Relaxed surfaces of Ba4Sb3 (I-43d)

Miller indices refer to the conventional cell with roughly a = 10.4 Å. A slab's termination, or an adsorbate's site, needn't be the most stable one. Unless it was free, the lattice is the bulk crystal's, which may come from another functional.

A (332) slab (40 Ba and 30 Sb atoms), relaxed in r2SCAN+rVV10 with the first 28 atoms held:
70
Lattice="14.7703 0 0 0 17.3198 0 0 0 26.8532" pbc="T T F"
Ba 3.693 5.095 11.419
Ba 11.078 13.755 11.419
Ba 9.99 3.241 11.747
Ba 4.78 11.901 11.747
Sb 5.539 8.266 12.075
Sb 9.231 16.926 12.075
Ba 0 1.806 12.273
Ba 0 10.466 12.273
Sb 10.155 6.692 12.353
Sb 4.616 15.352 12.353
Sb 6.462 3.543 12.91
Ba 13.683 5.603 12.861
Sb 8.308 12.203 12.91
Ba 1.087 14.263 12.861
Ba 3.693 1.159 13.646
Ba 11.078 9.819 13.646
Ba 2.605 7.964 13.974
Ba 12.165 16.624 13.974
Sb 1.846 4.33 14.302
Sb 12.924 12.99 14.302
Ba 7.385 6.53 14.5
Ba 7.385 15.19 14.5
Sb 12.001 2.755 14.58
Sb 2.769 11.415 14.58
Ba 8.472 1.666 15.087
Sb 13.847 8.266 15.137
Ba 6.298 10.326 15.087
Sb 0.923 16.926 15.137
Sb 10.386 3.927 8.425
Ba 1.106 4.393 8.433
Sb 4.384 12.586 8.425
Ba 13.664 13.053 8.433
Sb 4.612 3.528 8.511
Sb 10.159 12.188 8.511
Ba 11.381 0.459 9.267
Ba 3.389 9.119 9.267
Ba 12.109 6.991 9.49
Ba 2.661 15.651 9.49
Sb 12.85 3.524 9.833
Sb 1.92 12.184 9.833
Sb 2.837 1.92 10.077
Sb 11.933 10.58 10.077
Ba 7.407 5.525 10.2
Ba 7.364 14.184 10.2
Sb 0.845 7.238 10.488
Sb 13.925 15.898 10.488
Ba 6.249 1.071 10.636
Ba 8.521 9.731 10.636
Ba 11.045 5.826 15.727
Ba 3.725 14.486 15.727
Ba 4.974 3.961 16.252
Ba 9.796 12.621 16.252
Ba 14.682 2.633 16.437
Ba 0.088 11.293 16.437
Sb 5.363 0.379 16.624
Sb 9.408 9.039 16.624
Sb 4.532 7.613 16.948
Sb 10.239 16.273 16.948
Ba 1.202 6.378 17.111
Ba 13.568 15.038 17.111
Sb 8.25 4.365 17.27
Sb 6.52 13.025 17.27
Ba 10.911 2.444 18.052
Ba 3.859 11.104 18.052
Ba 12.27 8.262 18.244
Ba 2.5 16.922 18.244
Sb 13.192 5.007 18.55
Sb 1.578 13.667 18.55
Ba 7.406 7.254 18.651
Ba 7.365 15.914 18.651

A (332) slab (40 Ba and 30 Sb atoms), relaxed in r2SCAN+rVV10 with the first 26 atoms held:
70
Lattice="14.7703 0 0 0 17.3198 0 0 0 26.4264" pbc="T T F"
Ba 2.605 7.964 11.24
Ba 12.165 16.624 11.24
Sb 1.846 4.33 11.568
Sb 12.924 12.99 11.568
Sb 12.001 2.755 11.846
Ba 7.385 6.53 11.766
Sb 2.769 11.415 11.846
Ba 7.385 15.19 11.766
Ba 8.472 1.666 12.353
Sb 13.847 8.266 12.403
Ba 6.298 10.326 12.353
Sb 0.923 16.926 12.403
Ba 11.078 5.883 13.139
Ba 3.693 14.542 13.139
Ba 4.78 4.028 13.467
Ba 9.99 12.688 13.467
Sb 5.539 0.394 13.795
Sb 9.231 9.054 13.795
Ba 0 2.594 13.993
Ba 0 11.253 13.993
Sb 4.616 7.479 14.073
Sb 10.155 16.139 14.073
Sb 8.308 4.33 14.63
Ba 1.087 6.39 14.58
Sb 6.462 12.99 14.63
Ba 13.683 15.05 14.58
Sb 11.845 0.056 7.906
Sb 2.925 8.716 7.906
Ba 6.424 0.321 8.012
Ba 8.347 8.981 8.012
Ba 3.984 5.238 8.774
Ba 10.787 13.898 8.774
Ba 9.985 3.185 9.011
Ba 4.785 11.844 9.011
Sb 5.388 8.287 9.345
Sb 9.382 16.947 9.345
Sb 10.3 6.703 9.563
Sb 4.47 15.363 9.563
Ba 14.588 1.761 9.914
Sb 6.448 3.215 9.927
Ba 0.183 10.42 9.914
Sb 8.323 11.875 9.927
Ba 13.606 5.748 10.232
Ba 1.164 14.407 10.232
Ba 3.746 1.094 11.094
Ba 11.024 9.754 11.094
Ba 11.015 1.958 15.352
Ba 3.755 10.618 15.352
Ba 7.306 7.315 15.813
Ba 7.464 15.975 15.813
Ba 2.455 0.019 15.941
Ba 12.315 8.679 15.941
Sb 12.677 5.12 16.166
Sb 2.093 13.78 16.166
Sb 2.776 3.677 16.39
Sb 11.994 12.337 16.39
Sb 13.824 0.406 16.776
Ba 6.056 2.382 16.755
Sb 0.946 9.066 16.776
Ba 8.714 11.042 16.755
Ba 3.605 7.036 17.542
Ba 11.165 15.696 17.542
Ba 9.672 4.908 17.807
Ba 5.098 13.568 17.807
Sb 8.902 1.034 18.192
Ba 14.688 3.317 18.158
Sb 5.868 9.694 18.192
Ba 0.083 11.976 18.158
Sb 8.194 8.239 18.936
Sb 6.577 16.899 18.936

A (211) slab (24 Ba and 18 Sb atoms), relaxed in r2SCAN+rVV10 with the first 18 atoms held:
42
Lattice="9.045 0 0 0 14.7703 0 0 0 28.3428" pbc="T T F"
Ba 4.079 0 11.915
Ba 8.601 7.385 11.915
Ba 5.586 9.99 12.164
Ba 1.064 12.165 12.164
Ba 2.839 3.693 12.792
Ba 7.362 3.693 12.792
Sb 0.754 0.923 13.325
Sb 5.276 6.462 13.325
Ba 2.571 8.472 14.296
Ba 7.094 13.683 14.296
Sb 8.291 10.155 14.391
Sb 3.769 12.001 14.391
Sb 5.276 1.846 14.923
Sb 0.754 5.539 14.923
Ba 2.571 0 16.179
Ba 7.094 7.385 16.179
Ba 8.601 2.605 16.428
Ba 4.079 4.78 16.428
Ba 2.848 2.178 8.192
Ba 7.371 5.207 8.192
Ba 8.883 10.894 8.733
Ba 4.36 11.261 8.733
Sb 6.534 8.397 8.983
Sb 2.011 13.759 8.983
Sb 5.416 3.048 10.007
Sb 0.894 4.338 10.007
Ba 8.396 0.954 10.091
Ba 3.873 6.431 10.091
Sb 2.252 9.339 10.714
Sb 6.774 12.817 10.714
Ba 1.335 10.976 17.354
Ba 5.858 11.179 17.354
Sb 3.748 8.186 17.593
Sb 8.271 13.97 17.593
Ba 5.499 1.272 18.614
Ba 0.977 6.113 18.614
Sb 2.33 2.785 18.652
Sb 6.853 4.6 18.652
Sb 8.128 8.996 19.1
Sb 3.606 13.16 19.1
Ba 1.038 0.143 20.247
Ba 5.561 7.242 20.247

A (321) slab (32 Ba and 24 Sb atoms), relaxed in r2SCAN+rVV10 with the first 27 atoms held:
56
Lattice="9.045 0 0 -3.015 22.5621 0 0 0 28.6091" pbc="T T F"
Sb 6.784 10.274 12.149
Ba -0.444 13.273 12.087
Ba -0.444 4.597 12.335
Ba 2.839 0.806 12.498
Ba 7.362 0.806 12.498
Sb 5.276 14.907 12.498
Sb -2.261 20.548 12.498
Sb 0.754 16.72 12.847
Ba 5.586 7.109 13.072
Ba 4.079 18.39 13.072
Sb 5.276 3.425 13.545
Ba 1.064 9.244 13.483
Ba 4.079 11.85 13.731
Sb 2.261 21.152 14.243
Sb 0.754 2.216 14.94
Ba 2.571 5.215 14.878
Ba -0.444 19.102 15.126
Sb -0.754 6.849 15.289
Sb 0.754 12.49 15.289
Ba -1.683 15.31 15.289
Ba 2.839 15.31 15.289
Sb 3.769 8.662 15.638
Ba 7.094 10.332 15.863
Ba 5.586 21.613 15.863
Ba 4.079 1.186 16.274
Sb 5.276 17.929 16.336
Ba 7.094 3.792 16.522
Ba 7.319 3.197 8.264
Ba 5.389 21.428 9.344
Sb 3.936 18.331 9.546
Sb 5.36 0.709 9.692
Sb 6.5 6.184 9.668
Ba -0.17 8.696 9.852
Ba 4.366 9.064 9.915
Sb 0.741 2.059 10.081
Ba 3.801 3.984 10.304
Ba 2.816 15.137 10.327
Sb 2.036 11.493 10.605
Ba -2.053 17.337 10.886
Ba 1.255 20.067 10.996
Sb 2.26 6.777 11.495
Sb 5.245 13.157 16.904
Ba 2.704 11.106 17.741
Sb 0.523 16.697 17.716
Ba 2.462 19.761 17.715
Sb 3.802 4.368 18.086
Sb -0.661 21.363 18.052
Ba 1.304 6.984 18.168
Ba 6.07 7.232 18.152
Sb 6.841 0.504 18.417
Ba -0.756 13.372 18.468
Ba 0.977 2.071 18.658
Sb -0.369 9.939 18.924
Ba -1.949 18.472 19.099
Sb 8.144 4.841 19.669
Ba 5.62 2.843 20.457

A (411) slab (40 Ba and 30 Sb atoms), relaxed in r2SCAN+rVV10 with the first 28 atoms held:
70
Lattice="14.7703 0 0 -7.3852 15.6663 0 0 0 27.6573" pbc="T T F"
Sb 13.847 0.87 11.593
Ba 3.693 14.385 11.647
Ba 1.087 3.738 11.791
Ba -2.605 11.571 11.791
Sb -1.846 5.657 11.9
Sb 4.616 2.611 12.208
Ba 0 8.602 12.372
Sb 0.923 12.185 12.823
Ba 3.693 10.033 12.878
Ba 9.99 7.219 13.022
Ba -1.087 15.052 13.022
Sb 9.231 1.306 13.131
Sb -4.616 13.926 13.439
Ba 7.385 4.25 13.603
Ba 3.693 5.681 14.109
Sb 6.462 7.833 14.054
Ba 12.165 2.867 14.253
Ba 8.472 10.7 14.253
Sb 5.539 12.62 14.362
Sb -2.769 9.574 14.67
Ba 7.385 15.565 14.834
Ba 3.693 1.33 15.34
Sb 0.923 3.481 15.285
Ba -1.087 6.349 15.483
Ba 2.605 14.182 15.483
Sb 1.846 8.268 15.593
Sb 10.155 5.222 15.901
Ba 0 11.213 16.065
Ba -3.489 11.172 7.843
Sb -4.976 14.127 8.123
Ba 13.893 0.472 8.203
Ba 2.674 9.101 8.289
Sb 1.422 3.011 8.379
Sb 10.252 0.136 8.607
Sb -0.733 9.453 8.864
Ba 0.094 6.072 8.969
Sb -2.349 14.191 9.219
Ba 1.009 12.676 9.304
Ba 4.527 4.421 9.375
Ba 10.963 7.235 9.358
Sb 4.5 11.398 9.738
Ba 7.443 1.626 9.974
Sb 8.196 5.111 10.133
Ba 11.081 2.951 10.505
Ba 6.451 8.168 10.585
Sb 9.409 9.905 10.584
Ba 2.539 0.453 10.806
Sb 2.895 6.972 10.868
Ba 7.516 12.834 11.024
Ba 4.797 9.869 16.299
Ba 8.513 2.037 16.499
Sb -0.724 14.802 16.758
Ba -3.651 12.73 16.857
Sb 5.472 3.859 17.08
Ba 7.325 6.759 17.169
Sb 11.786 0.89 17.414
Ba 2.398 5.453 17.661
Sb 8.047 10.246 17.863
Ba -3.402 8.534 17.967
Sb -5.476 15.405 18.019
Ba 6.336 13.44 18.101
Ba -0.084 2.387 18.363
Ba 11.209 4.039 18.82
Ba 4.816 1.017 18.982
Sb -0.811 5.893 19.007
Sb 3.508 11.536 18.994
Sb -1.451 11.059 19.202
Ba 1.027 8.864 19.27
Ba 0.805 13.437 19.542
Sb 5.844 9.948 19.647

A (110) slab (32 Ba and 24 Sb atoms), relaxed in r2SCAN+rVV10:
56
Lattice="9.045 0 0 -3.015 17.0553 0 0 0 30.5703" pbc="T T F"
Ba 4.788 1.661 8.069
Ba 2.586 11.071 8.311
Sb 1.753 14.655 8.541
Sb 6.445 4.613 8.94
Ba 3.984 7.043 9.211
Ba -1.794 15.75 9.186
Sb 3.782 16.507 9.535
Sb 0.861 8.532 9.616
Ba 0.757 4.607 10.378
Sb 5.203 10.125 10.357
Sb 2.349 1.553 10.539
Ba 4.202 13.357 10.894
Ba 7.14 7.305 11.442
Ba -0.578 11.397 11.505
Ba 5.416 3.04 11.748
Ba 1.098 15.792 11.821
Sb 3.591 5.85 12.432
Sb -2.129 14.411 12.482
Ba 8.543 0.58 12.653
Ba 2.543 9.166 12.695
Sb 8.231 4.215 13.385
Sb 2.173 12.724 13.466
Ba 2.479 2.695 14.23
Sb -0.84 9.036 14.301
Ba 5.593 11.284 14.252
Sb 5.272 0.537 14.43
Ba 1.239 6.368 15.184
Ba 5.755 6.367 15.165
Ba -0.269 14.895 15.386
Ba 4.247 14.895 15.405
Sb 3.765 9.065 16.141
Sb 0.667 0.509 16.269
Ba 7.1 2.756 16.318
Ba 0.972 11.223 16.34
Sb 3.68 4.196 17.104
Sb 6.723 12.743 17.185
Ba 4.05 0.638 17.876
Ba 7.035 9.107 17.918
Sb -0.621 5.884 18.088
Sb 2.084 14.377 18.138
Ba 2.605 7.264 18.749
Ba 3.908 11.568 18.822
Ba 0.929 2.869 19.066
Ba 5.632 15.833 19.128
Ba 5.709 4.829 19.677
Sb 0.841 10.081 20.031
Sb 6.71 1.597 20.214
Ba -0.751 13.134 20.192
Sb 2.368 0.005 20.955
Sb 5.289 7.979 21.036
Ba -0.286 7.223 21.384
Ba 2.476 15.57 21.359
Sb 4.937 13.14 21.631
Sb 3.26 6.127 22.03
Ba 4.094 2.543 22.259
Ba 3.28 10.188 22.501

A (210) slab (40 Ba and 30 Sb atoms), relaxed in r2SCAN+rVV10 with the first 26 atoms held:
70
Lattice="10.4442 0 0 0 23.354 0 0 0 27.237" pbc="T T F"
Ba 7.064 20.195 11.611
Ba 1.842 0.824 11.883
Ba 5.991 3.639 12.091
Sb 5.222 0 12.331
Ba 8.602 13.876 12.571
Ba 9.675 5.015 12.778
Sb 2.611 4.087 12.915
Sb 6.528 7.006 12.915
Sb 2.611 9.925 12.915
Sb 3.917 18.683 12.915
Ba 9.675 8.998 13.051
Ba 8.602 0.136 13.258
Sb 5.222 14.012 13.498
Ba 5.991 10.373 13.738
Ba 1.842 13.189 13.946
Ba 7.064 17.172 14.219
Ba 0.769 19.987 14.426
Sb 0 16.348 14.666
Ba 3.38 6.87 14.906
Ba 4.453 21.362 15.114
Sb 1.306 0 15.25
Sb 7.833 2.919 15.25
Sb 9.139 11.677 15.25
Sb 7.833 20.435 15.25
Ba 4.453 1.992 15.386
Ba 3.38 16.484 15.594
Ba 8.58 4.627 8.142
Sb 6.842 21.226 8.319
Sb 2.549 0.596 8.447
Sb 1.582 16.075 8.447
Ba 9.283 18.771 8.362
Sb 4.07 9.436 8.496
Ba 9.808 23.018 8.494
Ba 9.044 14.183 8.66
Sb 5.372 4.878 8.912
Ba 5.83 1.12 9.057
Ba 2.027 3.901 9.35
Ba 7.068 8.065 9.588
Ba 0.898 10.325 9.627
Sb 10.42 6.932 9.871
Ba 3.515 20.955 10.03
Sb 1.516 13.991 10.396
Sb 9.127 2.334 10.48
Sb 8.035 11.242 10.507
Ba 4.566 12.006 10.583
Sb 7.839 16.725 10.587
Ba 4.492 16.117 10.767
Ba 3.393 7.121 10.976
Sb 0.069 20.856 11.013
Ba 0.737 17.365 11.561
Ba 0.741 3.389 16.013
Ba 7.041 6.113 16.183
Sb 0.031 7.076 16.352
Ba 2.01 10.171 16.487
Ba 5.708 13.028 16.8
Sb 5.332 9.243 16.934
Ba 8.755 23.24 17.116
Ba 9.677 14.324 17.272
Sb 2.427 13.47 17.364
Ba 9.594 18.305 17.42
Sb 2.341 19.636 17.538
Sb 4.091 4.629 17.596
Sb 6.731 16.318 17.621
Ba 8.516 9.564 17.722
Sb 5.502 23.086 18.115
Ba 5.619 19.574 18.351
Ba 2.194 23.049 18.618
Ba 6.785 2.805 18.794
Sb 10.256 2.359 19.203
Ba 1.329 5.425 19.207

A (210) slab (64 Ba and 48 Sb atoms), relaxed in r2SCAN+rVV10 with the first 26 atoms held:
112
Lattice="10.4442 0 0 0 23.354 0 0 0 34.2431" pbc="T T F"
Ba 4.453 21.362 15.114
Sb 1.306 0 15.25
Sb 7.833 2.919 15.25
Sb 9.139 11.677 15.25
Sb 7.833 20.435 15.25
Ba 4.453 1.992 15.386
Ba 3.38 16.484 15.594
Sb 0 7.006 15.834
Ba 0.769 3.367 16.074
Ba 7.064 6.182 16.281
Ba 1.842 10.165 16.554
Ba 5.991 12.981 16.762
Sb 5.222 9.342 17.002
Ba 8.602 23.218 17.242
Ba 9.675 14.356 17.449
Sb 3.917 4.671 17.585
Sb 2.611 13.429 17.585
Sb 6.528 16.348 17.585
Sb 2.611 19.267 17.585
Ba 9.675 18.339 17.722
Ba 8.602 9.478 17.929
Sb 5.222 0 18.169
Ba 5.991 19.715 18.409
Ba 1.842 22.53 18.617
Ba 7.064 3.159 18.889
Ba 0.769 5.975 19.097
Ba 8.499 4.652 8.149
Sb 2.547 0.547 8.415
Sb 1.722 16.219 8.428
Ba 9.259 18.751 8.38
Sb 6.85 21.198 8.397
Ba 9.805 22.995 8.48
Ba 9.285 14.232 8.599
Sb 5.311 4.928 8.949
Ba 5.814 1.145 9.072
Ba 1.962 3.794 9.339
Ba 0.898 10.384 9.636
Ba 7.01 8.125 9.737
Sb 10.374 6.965 9.794
Ba 3.503 20.937 9.937
Ba 5.226 13.07 10.151
Sb 8.17 11.361 10.345
Sb 1.731 14.057 10.305
Sb 9.115 2.308 10.433
Sb 7.794 16.576 10.52
Sb 4.142 10.04 10.592
Ba 4.429 16.423 10.801
Sb 0.022 20.811 10.999
Ba 3.258 6.843 11.061
Ba 0.677 17.329 11.586
Ba 7.049 20.135 11.731
Ba 1.85 0.714 11.945
Ba 5.986 3.645 12.161
Sb 5.217 23.313 12.282
Ba 9.669 4.999 12.723
Ba 8.601 13.872 12.704
Sb 2.571 3.981 12.922
Sb 6.511 7.032 12.946
Sb 2.448 9.831 12.85
Sb 3.817 18.846 12.865
Ba 9.56 8.998 13.078
Ba 8.569 0.164 13.207
Sb 5.222 14.111 13.468
Ba 5.878 10.445 13.635
Ba 1.912 13.218 13.853
Ba 7.079 17.16 14.288
Ba 0.758 20.023 14.44
Sb 0.001 16.304 14.715
Ba 3.372 6.794 14.956
Sb 0.046 2.331 19.242
Ba 3.301 16.199 19.579
Ba 4.501 7.298 19.702
Sb 1.339 9.321 19.945
Sb 7.845 6.371 19.996
Sb 7.784 12.191 20.007
Sb 9.102 20.961 20.028
Ba 4.443 11.294 20.192
Ba 3.342 2.511 20.34
Sb 10.391 16.368 20.587
Ba 0.715 12.688 20.737
Ba 7.022 15.496 20.862
Ba 1.694 19.477 21.231
Ba 5.973 22.366 21.312
Ba 9.689 0.374 21.8
Sb 5.131 18.973 21.777
Ba 9.968 4.306 22.144
Ba 8.627 9.127 22.057
Sb 2.848 5.301 22.182
Sb 3.82 14.044 22.362
Sb 6.931 2.252 22.59
Ba 8.535 18.676 22.711
Sb 2.451 23.158 22.852
Ba 6.084 5.819 23.115
Ba 1.868 8.46 23.202
Sb 5.312 9.433 23.546
Ba 7.217 12.542 23.516
Ba 0.4 15.358 23.881
Sb 0.091 11.556 24.011
Ba 4.332 16.767 24.231
Sb 7.524 15.843 24.441
Sb 7.141 23.33 24.492
Sb 0.961 1.741 24.573
Ba 4.242 20.769 24.581
Sb 9.452 6.506 24.713
Sb 1.354 18.8 24.687
Ba 4.379 2.081 24.795
Ba 3.268 11.921 24.843
Ba 10.424 21.897 25.165
Ba 2.058 5.057 25.497
Ba 8.279 3.265 25.775
Ba 6.889 7.932 26.32
Sb 5.374 4.916 26.465
